Relaxed structures from a DFT study of B at the coincidence interface of Rh(111) with TiN(001)

They can include metastable forms and reference structures, such as a clean host or a free molecule. Learned potentials proposed many of the starting structures, and made any amorphous part.

A periodic cell (BN44Rh96Ti44), relaxed in r2SCAN with the first 38 atoms held:
185
Lattice="-2.6874 9.3093 0 -10.7495 0 0 0.4083 1.3822 21.9983" pbc="T T T"
N -6.881 10.196 18.382
Ti -6.222 1.343 18.542
N -8.317 1.757 18.542
N -1.761 2.547 18.546
Ti -3.831 2.932 18.534
N -5.904 3.469 18.491
Ti -7.936 3.831 18.547
N -10.029 4.297 18.529
N -3.457 5.067 18.523
Ti -5.543 5.539 18.524
N -7.606 6.022 18.494
N -11.761 6.814 18.474
N -5.158 7.612 18.507
Ti -7.256 8.15 18.543
N -9.307 8.539 18.509
Ti -4.852 9.744 18.547
Ti -10.439 2.173 18.62
Ti -1.404 4.754 18.635
Ti -9.648 6.369 18.592
Ti -3.11 7.27 18.577
Ti -11.348 8.917 18.623
N -2.752 9.334 18.558
Rh -2.211 2.111 20.636
Rh -3.568 4.478 20.612
Rh -7.611 6.613 20.608
Rh -4.902 6.829 20.635
Rh -8.946 8.991 20.632
Rh -7.676 2.021 20.659
Rh -6.253 4.283 20.658
Rh -3.489 9.085 20.696
Rh -4.891 2.052 20.825
Rh -9.053 4.38 20.77
Rh -6.227 9.084 20.819
Rh -2.175 6.724 20.885
Rh -10.283 2.064 21.022
Rh -0.878 4.394 21.004
Rh -10.323 6.718 20.964
Rh -11.631 9.037 21.001
Rh -6.675 4.549 0.896
Rh -8.032 6.873 0.94
Rh -8.033 2.233 0.953
Rh -5.33 2.245 0.952
Rh -2.675 2.249 1.021
Rh -9.35 4.569 1.036
Rh -4.004 4.598 0.955
Rh -5.327 6.919 0.967
Rh -9.387 9.203 0.954
Rh -6.673 9.235 0.981
Rh -4.007 9.217 1.048
Rh -10.683 2.24 1.146
Rh -1.29 4.559 1.146
Rh -10.682 6.911 1.107
Rh -2.646 6.886 1.097
Rh -12.023 9.236 1.13
Rh -5.344 3.796 3.129
Rh -6.682 6.115 3.14
Rh -6.671 1.473 3.173
Rh -4.013 1.471 3.164
Rh -1.313 1.467 3.22
Rh -7.997 3.799 3.182
Rh -2.673 3.797 3.211
Rh -9.332 6.128 3.227
Rh -4.017 6.123 3.182
Rh -8.023 8.449 3.171
Rh -2.639 8.449 3.229
Rh -5.357 8.452 3.173
Rh -9.324 1.479 3.263
Rh -10.673 3.802 3.264
Rh -12.03 6.125 3.255
Rh -10.673 8.46 3.255
Rh -2.664 0.693 5.348
Rh -4 7.68 5.339
Rh -10.688 0.7 5.378
Rh -5.351 0.702 5.402
Rh -9.329 3.036 5.443
Rh -6.682 3.023 5.418
Rh -4.016 3.027 5.361
Rh -1.292 3.026 5.365
Rh -10.67 5.372 5.434
Rh -8.01 5.355 5.429
Rh -5.36 5.355 5.351
Rh -2.645 5.354 5.353
Rh -12.022 7.698 5.415
Rh -6.698 7.685 5.373
Rh -7.992 0.705 5.465
Rh -9.337 7.694 5.459
Rh -10.706 2.266 7.535
Rh -2.635 2.258 7.492
Rh -3.989 4.605 7.493
Rh -1.297 4.586 7.502
Rh -5.34 6.928 7.5
Rh -2.657 6.903 7.492
Rh -6.688 9.249 7.543
Rh -3.982 9.229 7.489
Rh -5.336 2.254 7.583
Rh -6.676 4.574 7.603
Rh -10.668 6.94 7.633
Rh -12.042 9.248 7.588
Rh -7.982 2.266 7.711
Rh -9.33 4.609 7.679
Rh -8.012 6.909 7.673
Rh -9.339 9.233 7.766
Rh -3.929 1.486 9.712
Rh -1.282 1.459 9.694
Rh -10.708 3.774 9.721
Rh -5.278 3.825 9.741
Rh -2.687 3.79 9.694
Rh -4.006 6.145 9.695
Rh -12.082 6.214 9.657
Rh -5.312 8.465 9.69
Rh -2.679 8.46 9.727
Rh -9.417 1.471 9.766
Rh -6.623 6.115 9.774
Rh -7.922 8.423 10.009
Rh -10.775 8.512 10.011
Rh -6.61 1.458 10.073
Rh -8.014 3.793 10.075
Rh -9.39 6.157 10.09
B -1.336 4.673 10.953
Ti -1.771 2.494 12.015
Ti -3.57 5.069 12.029
Ti -5.134 7.595 12.015
Ti -4.169 0.835 12.085
Ti -8.371 1.711 12.115
Ti -5.904 3.391 12.111
Ti -7.587 5.965 12.125
Ti -11.839 6.929 12.118
Ti -2.756 9.428 12.058
N -6.28 1.31 12.195
N -7.974 3.835 12.212
Ti -9.981 4.203 12.171
N -9.683 6.357 12.203
N -7.262 8.073 12.174
Ti -9.326 8.502 12.165
N -11.395 8.911 12.186
N -10.434 2.161 12.336
N -3.827 2.974 12.329
N -5.534 5.516 12.307
N -3.097 7.221 12.312
N -4.803 9.76 12.306
N -1.389 4.692 12.37
Ti -6.275 1.312 14.307
N -8.346 1.724 14.285
Ti -10.432 2.151 14.345
N -1.746 2.565 14.32
Ti -3.808 2.986 14.3
N -5.903 3.415 14.279
Ti -7.975 3.84 14.337
N -10.052 4.264 14.3
Ti -1.385 4.703 14.345
N -3.462 5.108 14.312
Ti -5.53 5.535 14.32
N -7.613 5.961 14.273
Ti -9.698 6.371 14.289
N -11.769 6.816 14.279
Ti -3.102 7.234 14.309
N -5.171 7.649 14.277
Ti -7.244 8.076 14.3
N -9.327 8.499 14.266
Ti -11.408 8.919 14.338
N -2.725 9.343 14.3
Ti -4.792 9.749 14.315
N -6.881 10.182 14.255
N -6.271 1.319 16.421
Ti -8.348 1.727 16.419
Ti -1.743 2.569 16.448
N -3.82 2.998 16.442
Ti -5.903 3.443 16.393
N -7.976 3.855 16.443
Ti -10.049 4.273 16.434
Ti -3.448 5.1 16.443
N -5.532 5.54 16.444
Ti -7.617 5.998 16.397
N -9.687 6.396 16.434
Ti -11.764 6.814 16.432
Ti -5.162 7.631 16.41
N -7.244 8.084 16.422
Ti -9.324 8.517 16.383
Ti -2.723 9.348 16.441
N -4.797 9.76 16.45
Ti -6.874 10.182 16.366
N -10.419 2.152 16.489
N -1.378 4.686 16.478
N -3.089 7.224 16.463
N -11.4 8.932 16.462

A periodic cell (BN44Rh96Ti44), relaxed in r2SCAN with the first 38 atoms held:
185
Lattice="-2.6874 9.3093 0 -10.7495 0 0 0.4083 1.3822 21.9983" pbc="T T T"
N -6.881 10.196 18.382
Ti -6.222 1.343 18.542
N -8.317 1.757 18.542
N -1.761 2.547 18.546
Ti -3.831 2.932 18.534
N -5.904 3.469 18.491
Ti -7.936 3.831 18.547
N -10.029 4.297 18.529
N -3.457 5.067 18.523
Ti -5.543 5.539 18.524
N -7.606 6.022 18.494
N -11.761 6.814 18.474
N -5.158 7.612 18.507
Ti -7.256 8.15 18.543
N -9.307 8.539 18.509
Ti -4.852 9.744 18.547
Ti -10.439 2.173 18.62
Ti -1.404 4.754 18.635
Ti -9.648 6.369 18.592
Ti -3.11 7.27 18.577
Ti -11.348 8.917 18.623
N -2.752 9.334 18.558
Rh -2.211 2.111 20.636
Rh -3.568 4.478 20.612
Rh -7.611 6.613 20.608
Rh -4.902 6.829 20.635
Rh -8.946 8.991 20.632
Rh -7.676 2.021 20.659
Rh -6.253 4.283 20.658
Rh -3.489 9.085 20.696
Rh -4.891 2.052 20.825
Rh -9.053 4.38 20.77
Rh -6.227 9.084 20.819
Rh -2.175 6.724 20.885
Rh -10.283 2.064 21.022
Rh -0.878 4.394 21.004
Rh -10.323 6.718 20.964
Rh -11.631 9.037 21.001
Rh -6.661 4.538 0.895
Rh -8.019 6.862 0.941
Rh -8.021 2.221 0.952
Rh -5.316 2.235 0.952
Rh -2.661 2.235 1.021
Rh -9.337 4.559 1.033
Rh -3.993 4.587 0.954
Rh -5.313 6.909 0.968
Rh -9.374 9.191 0.955
Rh -6.662 9.225 0.98
Rh -10.672 2.23 1.145
Rh -1.278 4.549 1.144
Rh -10.669 6.899 1.103
Rh -2.634 6.873 1.094
Rh -12.01 9.224 1.128
Rh -3.994 9.204 1.053
Rh -5.322 3.78 3.127
Rh -6.662 6.1 3.141
Rh -1.295 1.449 3.223
Rh -6.649 1.454 3.169
Rh -3.992 1.45 3.165
Rh -7.975 3.784 3.176
Rh -2.652 3.777 3.204
Rh -12.009 6.106 3.248
Rh -9.312 6.111 3.226
Rh -3.998 6.108 3.181
Rh -8.002 8.43 3.177
Rh -5.337 8.435 3.18
Rh -2.621 8.431 3.229
Rh -9.304 1.461 3.258
Rh -10.654 3.783 3.259
Rh -10.652 8.441 3.251
Rh -2.622 5.33 5.344
Rh -10.663 0.678 5.378
Rh -7.961 0.679 5.446
Rh -5.324 0.674 5.408
Rh -2.637 0.671 5.36
Rh -9.297 3.019 5.427
Rh -6.645 3.005 5.402
Rh -3.99 3.005 5.353
Rh -1.266 3.008 5.362
Rh -10.648 5.349 5.436
Rh -7.98 5.337 5.43
Rh -5.328 5.336 5.356
Rh -11.994 7.655 5.395
Rh -6.673 7.663 5.378
Rh -3.968 7.652 5.351
Rh -9.32 7.662 5.477
Rh -10.661 2.233 7.513
Rh -2.602 2.239 7.491
Rh -1.271 4.548 7.513
Rh -3.955 4.572 7.49
Rh -5.305 6.904 7.504
Rh -2.601 6.866 7.498
Rh -12.02 9.2 7.544
Rh -3.943 9.211 7.506
Rh -5.299 2.22 7.584
Rh -7.931 2.257 7.646
Rh -6.635 4.551 7.61
Rh -6.651 9.219 7.558
Rh -9.29 4.575 7.66
Rh -10.659 6.904 7.668
Rh -7.98 6.88 7.684
Rh -9.307 9.206 7.757
Rh -9.241 1.399 9.669
Rh -1.257 1.43 9.726
Rh -3.875 1.471 9.718
Rh -10.69 3.824 9.697
Rh -5.223 3.78 9.738
Rh -2.604 3.785 9.692
Rh -3.956 6.104 9.687
Rh -5.254 8.426 9.7
Rh -2.607 8.399 9.699
Rh -12.068 6.077 9.751
Rh -6.575 6.087 9.783
Rh -10.727 8.438 9.972
Rh -7.876 8.39 10.028
Rh -6.556 1.421 10.073
Rh -7.952 3.78 10.097
Rh -9.358 6.129 10.07
B -10.533 2.226 10.954
Ti -3.47 5.101 11.955
Ti -5.159 7.573 12.04
Ti -2.789 9.31 12.026
Ti -4.183 0.825 12.078
Ti -8.322 1.696 12.12
Ti -1.886 2.638 12.092
Ti -5.884 3.438 12.124
Ti -10.109 4.378 12.141
Ti -7.603 5.96 12.119
Ti -11.833 6.859 12.108
N -6.289 1.322 12.197
N -7.999 3.847 12.213
N -9.697 6.375 12.199
N -7.27 8.077 12.171
Ti -9.346 8.486 12.17
N -11.41 8.917 12.199
N -3.845 3.005 12.319
N -1.417 4.704 12.347
N -5.535 5.515 12.304
N -3.113 7.234 12.318
N -4.825 9.757 12.317
N -10.454 2.181 12.373
Ti -6.283 1.319 14.307
N -8.355 1.731 14.28
N -1.769 2.585 14.314
Ti -3.83 3 14.324
N -5.915 3.425 14.278
Ti -7.996 3.845 14.303
N -10.075 4.288 14.296
Ti -1.407 4.724 14.323
N -3.469 5.119 14.326
Ti -5.537 5.541 14.314
N -7.623 5.967 14.27
Ti -9.7 6.383 14.331
N -11.778 6.82 14.287
Ti -3.113 7.234 14.325
N -5.182 7.65 14.28
Ti -7.25 8.081 14.303
N -9.337 8.503 14.267
Ti -11.426 8.925 14.325
N -2.735 9.345 14.3
Ti -4.795 9.755 14.292
N -6.891 10.19 14.255
Ti -10.442 2.173 14.361
N -6.276 1.323 16.42
Ti -8.355 1.731 16.414
Ti -1.752 2.577 16.441
N -3.828 3.003 16.446
Ti -5.909 3.449 16.392
N -7.984 3.859 16.433
Ti -10.059 4.28 16.438
N -5.536 5.542 16.443
Ti -7.621 5.997 16.397
N -9.69 6.399 16.446
Ti -11.768 6.821 16.436
Ti -5.169 7.636 16.41
N -7.249 8.086 16.422
Ti -9.328 8.522 16.381
Ti -2.728 9.349 16.444
N -4.802 9.764 16.446
Ti -6.878 10.185 16.367
N -10.425 2.156 16.485
N -1.383 4.69 16.486
Ti -3.451 5.105 16.453
N -3.094 7.23 16.469
N -11.406 8.938 16.46

A periodic cell (BN44Rh96Ti44), relaxed in r2SCAN with the first 38 atoms held:
185
Lattice="-2.6874 9.3093 0 -10.7495 0 0 0.4083 1.3822 21.9983" pbc="T T T"
N -6.881 10.196 18.382
Ti -6.222 1.343 18.542
N -8.317 1.757 18.542
N -1.761 2.547 18.546
Ti -3.831 2.932 18.534
N -5.904 3.469 18.491
Ti -7.936 3.831 18.547
N -10.029 4.297 18.529
N -3.457 5.067 18.523
Ti -5.543 5.539 18.524
N -7.606 6.022 18.494
N -11.761 6.814 18.474
N -5.158 7.612 18.507
Ti -7.256 8.15 18.543
N -9.307 8.539 18.509
Ti -4.852 9.744 18.547
Ti -10.439 2.173 18.62
Ti -1.404 4.754 18.635
Ti -9.648 6.369 18.592
Ti -3.11 7.27 18.577
Ti -11.348 8.917 18.623
N -2.752 9.334 18.558
Rh -2.211 2.111 20.636
Rh -3.568 4.478 20.612
Rh -7.611 6.613 20.608
Rh -4.902 6.829 20.635
Rh -8.946 8.991 20.632
Rh -7.676 2.021 20.659
Rh -6.253 4.283 20.658
Rh -3.489 9.085 20.696
Rh -4.891 2.052 20.825
Rh -9.053 4.38 20.77
Rh -6.227 9.084 20.819
Rh -2.175 6.724 20.885
Rh -10.283 2.064 21.022
Rh -0.878 4.394 21.004
Rh -10.323 6.718 20.964
Rh -11.631 9.037 21.001
Rh -8.072 2.216 0.947
Rh -6.712 4.534 0.894
Rh -8.07 6.858 0.931
Rh -9.429 9.187 0.94
Rh -5.367 2.23 0.954
Rh -2.708 2.235 1.013
Rh -9.389 4.553 1.039
Rh -4.038 4.585 0.953
Rh -5.362 6.903 0.974
Rh -6.71 9.218 0.982
Rh -4.038 9.206 1.043
Rh -1.326 4.548 1.146
Rh -10.726 6.897 1.114
Rh -2.682 6.875 1.093
Rh -12.065 9.221 1.142
Rh -10.723 2.229 1.152
Rh -5.396 3.776 3.124
Rh -6.737 6.094 3.133
Rh -1.367 1.448 3.226
Rh -6.73 1.451 3.156
Rh -4.062 1.451 3.158
Rh -8.056 3.775 3.173
Rh -2.723 3.777 3.209
Rh -9.393 6.102 3.222
Rh -4.067 6.104 3.185
Rh -8.081 8.427 3.153
Rh -5.407 8.431 3.176
Rh -2.698 8.432 3.235
Rh -9.386 1.46 3.272
Rh -10.732 3.782 3.273
Rh -12.089 6.105 3.259
Rh -10.737 8.442 3.261
Rh -5.422 5.325 5.343
Rh -5.424 0.664 5.351
Rh -2.724 0.666 5.352
Rh -0.011 0.68 5.405
Rh -6.758 2.993 5.385
Rh -4.078 2.997 5.352
Rh -1.36 3.001 5.382
Rh -8.097 5.325 5.408
Rh -2.708 5.324 5.365
Rh -4.056 7.648 5.354
Rh -12.094 7.676 5.421
Rh -9.442 7.668 5.423
Rh -6.772 7.654 5.353
Rh -8.069 0.683 5.477
Rh -9.41 3.01 5.465
Rh -10.757 5.343 5.459
Rh -5.429 2.212 7.522
Rh -2.731 2.219 7.503
Rh -6.773 4.538 7.533
Rh -1.389 4.548 7.545
Rh -4.079 4.555 7.491
Rh -5.433 6.895 7.487
Rh -2.716 6.878 7.504
Rh -6.784 9.219 7.506
Rh -4.072 9.192 7.51
Rh -10.791 2.231 7.566
Rh -8.136 6.905 7.56
Rh -12.132 9.215 7.622
Rh -8.07 2.239 7.728
Rh -9.419 4.578 7.724
Rh -10.784 6.902 7.697
Rh -9.442 9.206 7.738
Rh -1.413 1.432 9.75
Rh -4.079 1.456 9.672
Rh -5.429 3.753 9.697
Rh -2.742 3.753 9.736
Rh -6.835 6.094 9.661
Rh -4.08 6.108 9.68
Rh -5.455 8.444 9.682
Rh -9.533 1.431 9.795
Rh -10.889 3.743 9.758
Rh -1.493 6.066 9.758
Rh -2.809 8.41 9.758
Rh -8.063 8.392 9.908
Rh -6.736 1.422 10.047
Rh -10.896 8.459 10.041
Rh -8.175 3.746 10.101
Rh -9.536 6.107 10.08
B -5.489 5.393 10.971
Ti -1.702 2.611 12.032
Ti -5.057 7.703 11.993
Ti -4.102 0.813 12.066
Ti -8.368 1.748 12.117
Ti -10.061 4.249 12.114
Ti -3.294 5.09 12.053
Ti -7.648 6.021 12.13
Ti -11.751 6.844 12.089
Ti -2.702 9.431 12.082
N -6.247 1.307 12.189
Ti -5.827 3.282 12.174
N -7.947 3.849 12.214
N -9.657 6.373 12.207
N -7.215 8.067 12.204
Ti -9.312 8.548 12.153
N -11.363 8.915 12.182
N -10.399 2.178 12.324
N -3.776 2.988 12.314
N -1.341 4.7 12.347
N -3.045 7.231 12.327
N -4.754 9.764 12.293
N -5.487 5.511 12.374
Ti -6.257 1.304 14.322
N -8.325 1.732 14.282
Ti -10.404 2.162 14.347
N -1.717 2.575 14.317
Ti -3.77 2.985 14.304
N -5.873 3.408 14.284
Ti -7.963 3.858 14.298
N -10.032 4.277 14.299
Ti -1.351 4.712 14.343
N -3.418 5.109 14.317
Ti -5.499 5.533 14.339
N -7.597 5.969 14.272
Ti -9.677 6.383 14.321
N -11.739 6.818 14.287
Ti -3.069 7.245 14.305
N -5.14 7.658 14.287
Ti -7.215 8.077 14.298
N -9.303 8.504 14.264
Ti -11.388 8.919 14.327
N -2.695 9.353 14.297
Ti -4.758 9.766 14.316
N -6.85 10.187 14.252
N -6.259 1.322 16.427
Ti -8.337 1.735 16.418
Ti -1.731 2.576 16.448
N -3.807 2.999 16.441
Ti -5.889 3.44 16.383
N -7.965 3.858 16.433
Ti -10.04 4.271 16.445
Ti -3.428 5.104 16.446
N -5.518 5.543 16.444
Ti -7.604 6.001 16.395
N -9.674 6.4 16.442
Ti -11.749 6.816 16.441
Ti -5.149 7.64 16.414
N -7.229 8.086 16.425
Ti -9.313 8.528 16.384
Ti -2.707 9.352 16.44
N -4.784 9.763 16.449
Ti -6.859 10.181 16.364
N -10.406 2.157 16.487
N -1.362 4.689 16.489
N -3.076 7.228 16.465
N -11.387 8.937 16.457

A periodic cell (BN44Rh96Ti44), relaxed in r2SCAN with the first 38 atoms held:
185
Lattice="-2.6874 9.3093 0 -10.7495 0 0 0.4083 1.3822 21.9983" pbc="T T T"
N -6.881 10.196 18.382
Ti -6.222 1.343 18.542
N -8.317 1.757 18.542
N -1.761 2.547 18.546
Ti -3.831 2.932 18.534
N -5.904 3.469 18.491
Ti -7.936 3.831 18.547
N -10.029 4.297 18.529
N -3.457 5.067 18.523
Ti -5.543 5.539 18.524
N -7.606 6.022 18.494
N -11.761 6.814 18.474
N -5.158 7.612 18.507
Ti -7.256 8.15 18.543
N -9.307 8.539 18.509
Ti -4.852 9.744 18.547
Ti -10.439 2.173 18.62
Ti -1.404 4.754 18.635
Ti -9.648 6.369 18.592
Ti -3.11 7.27 18.577
Ti -11.348 8.917 18.623
N -2.752 9.334 18.558
Rh -2.211 2.111 20.636
Rh -3.568 4.478 20.612
Rh -7.611 6.613 20.608
Rh -4.902 6.829 20.635
Rh -8.946 8.991 20.632
Rh -7.676 2.021 20.659
Rh -6.253 4.283 20.658
Rh -3.489 9.085 20.696
Rh -4.891 2.052 20.825
Rh -9.053 4.38 20.77
Rh -6.227 9.084 20.819
Rh -2.175 6.724 20.885
Rh -10.283 2.064 21.022
Rh -0.878 4.394 21.004
Rh -10.323 6.718 20.964
Rh -11.631 9.037 21.001
Rh -6.667 4.524 0.889
Rh -8.025 6.849 0.937
Rh -8.026 2.209 0.95
Rh -5.322 2.223 0.953
Rh -2.664 2.223 1.022
Rh -9.341 4.547 1.036
Rh -3.996 4.573 0.951
Rh -5.319 6.896 0.965
Rh -9.38 9.178 0.952
Rh -6.668 9.213 0.981
Rh -10.676 2.219 1.145
Rh -1.281 4.538 1.144
Rh -10.675 6.888 1.109
Rh -2.635 6.86 1.095
Rh -12.015 9.212 1.131
Rh -3.995 9.191 1.052
Rh -5.328 3.76 3.122
Rh -6.668 6.079 3.133
Rh -6.656 1.433 3.166
Rh -3.997 1.43 3.164
Rh -1.299 1.43 3.222
Rh -7.982 3.762 3.18
Rh -2.655 3.759 3.207
Rh -9.318 6.094 3.231
Rh -3.998 6.087 3.177
Rh -8.01 8.41 3.172
Rh -5.341 8.414 3.177
Rh -2.624 8.412 3.232
Rh -9.309 1.44 3.257
Rh -10.66 3.769 3.257
Rh -12.015 6.091 3.255
Rh -10.659 8.422 3.259
Rh -5.333 5.284 5.319
Rh -3.967 7.623 5.345
Rh -5.334 0.646 5.399
Rh -2.64 0.645 5.353
Rh -10.665 0.657 5.38
Rh -9.29 3.004 5.409
Rh -6.656 2.971 5.403
Rh -3.991 2.97 5.355
Rh -1.266 2.984 5.363
Rh -10.652 5.325 5.442
Rh -7.987 5.312 5.435
Rh -2.618 5.301 5.354
Rh -12.002 7.644 5.419
Rh -6.681 7.631 5.364
Rh -7.973 0.656 5.463
Rh -9.326 7.637 5.485
Rh -5.314 6.827 7.448
Rh -10.629 2.222 7.491
Rh -2.611 2.204 7.485
Rh -3.966 4.53 7.479
Rh -1.268 4.523 7.52
Rh -2.616 6.84 7.51
Rh -6.662 9.177 7.531
Rh -3.953 9.168 7.484
Rh -5.3 2.183 7.583
Rh -6.646 4.508 7.6
Rh -12.025 9.185 7.587
Rh -7.945 2.211 7.703
Rh -9.303 4.547 7.689
Rh -7.987 6.846 7.694
Rh -10.67 6.877 7.679
Rh -9.312 9.175 7.765
Rh -1.202 1.475 9.641
Rh -5.309 8.313 9.616
Rh -9.375 1.407 9.743
Rh -3.88 1.393 9.744
Rh -10.737 3.736 9.727
Rh -5.232 3.728 9.734
Rh -2.612 3.756 9.7
Rh -3.98 6.053 9.66
Rh -12.099 6.045 9.751
Rh -6.594 6.032 9.792
Rh -2.642 8.378 9.765
Rh -7.919 8.344 10.042
Rh -10.762 8.429 9.973
Rh -6.591 1.4 10.059
Rh -8.01 3.736 10.082
Rh -9.402 6.089 10.079
B -5.003 9.78 10.958
Ti -3.452 5.073 11.948
Ti -1.738 2.704 12.006
Ti -8.372 1.771 12.113
Ti -5.909 3.472 12.113
Ti -10.08 4.278 12.092
Ti -7.637 5.983 12.114
Ti -11.829 6.845 12.09
Ti -5.127 7.499 12.086
Ti -2.661 9.452 12.058
Ti -4.323 0.935 12.205
N -6.307 1.346 12.199
N -7.994 3.868 12.209
N -9.7 6.381 12.196
N -7.291 8.104 12.185
Ti -9.376 8.513 12.169
N -11.413 8.934 12.203
N -10.448 2.196 12.333
N -3.838 3.016 12.335
N -1.397 4.706 12.338
N -5.53 5.531 12.292
N -3.109 7.224 12.3
N -4.832 9.773 12.355
N -4.217 0.902 14.276
Ti -6.31 1.346 14.329
N -8.363 1.75 14.283
Ti -10.441 2.182 14.336
N -1.758 2.595 14.322
Ti -3.811 3.026 14.312
N -5.919 3.44 14.282
Ti -8.002 3.869 14.323
N -10.069 4.288 14.294
Ti -1.392 4.724 14.325
N -3.462 5.125 14.326
Ti -5.54 5.545 14.327
N -7.628 5.975 14.268
Ti -9.708 6.379 14.314
N -11.775 6.822 14.281
Ti -3.102 7.241 14.306
N -5.178 7.654 14.27
Ti -7.259 8.082 14.284
N -9.345 8.514 14.271
Ti -11.424 8.926 14.329
N -2.73 9.359 14.297
Ti -4.799 9.769 14.328
N -6.279 1.329 16.43
Ti -8.355 1.738 16.418
N -3.826 3.009 16.445
Ti -5.909 3.459 16.394
N -7.984 3.866 16.438
Ti -10.057 4.281 16.445
N -5.534 5.548 16.445
Ti -7.623 6.007 16.397
N -9.691 6.403 16.44
Ti -11.77 6.822 16.437
Ti -5.164 7.634 16.401
N -7.25 8.091 16.418
Ti -9.333 8.525 16.386
Ti -2.723 9.358 16.439
N -4.8 9.769 16.445
Ti -6.886 10.19 16.358
N -10.426 2.161 16.487
Ti -1.745 2.587 16.451
N -1.381 4.693 16.486
Ti -3.449 5.109 16.452
N -3.093 7.233 16.462
N -11.405 8.942 16.462
